Crystal record: Zr5GaCdIn (Ima2)

Zr5GaCdIn was modelled from Zr5GaSn2 (I4/mcm; itself a constructed crystal) by replacing Sn by Cd, then replacing 50% of the Cd by In in an ordered pattern.

Method
We optimised the atoms and lattice with plane-wave r2SCAN in VASP, keeping the symmetry. For comparison we relaxed it with PBEsol (GPAW) and the machine-learned potential PET-OMat-S.

Computing times, on virtual CPUs of a shared Intel Xeon server
Method | k-points | One run
r2SCAN (VASP) | 6×6×6 | not given
r2SCAN (GPAW) | 6×6×6 | 31 min on 8 CPUs
PBEsol (GPAW) | 6×6×6 | 11 min on 8 CPUs
TM (VASP) | 6×6×6 | not given
PET-OMat-S | n/a | under 1 s on 1 CPU
One run is the wall time to compute the 16-atom cell from scratch, at fixed geometry with those k-points, plus any analysis of its bands, orbitals and charges, which differs between methods.

The density of states is a broadened average over interpolated bands, and can be 20% or more from the value at the Fermi level itself.

Structure
Orthorhombic, Ima2 (No. 46), with a = 5.446 Å, b = 11.250 Å, c = 11.269 Å
Ga 4a (0, 0, 0.2504)
Zr 4a (0, 0, 0.7514), 4b (1/4, 0.0748, 0.0375), 4b (3/4, 0.0764, 0.4623), 4b (3/4, 0.2117, 0.1738), 4b (1/4, 0.2140, 0.3251)
In 4b (1/4, 0.3350, 0.0841)
Cd 4b (1/4, 0.6659, 0.4154)

Properties
Property | Method and value
Formation energy (eV/atom) | r2SCAN gives −0.340, PBEsol gives −0.330, PET-OMat-S gives −0.270
Volume per atom (Å³) | r2SCAN gives 21.57, PBEsol gives 20.76, PET-OMat-S gives 21.79
Bulk modulus (GPa) | PET-OMat-S gives 96
Density of states within 0.4 eV of E_F (states/eV per atom) | r2SCAN gives 1.09, PBEsol gives 1.15

It has no band gap in r2SCAN, and the states at the Fermi level are mainly Zr d.

Stability
At 0 K, PET-OMat-S finds no imaginary vibration at the zone centre.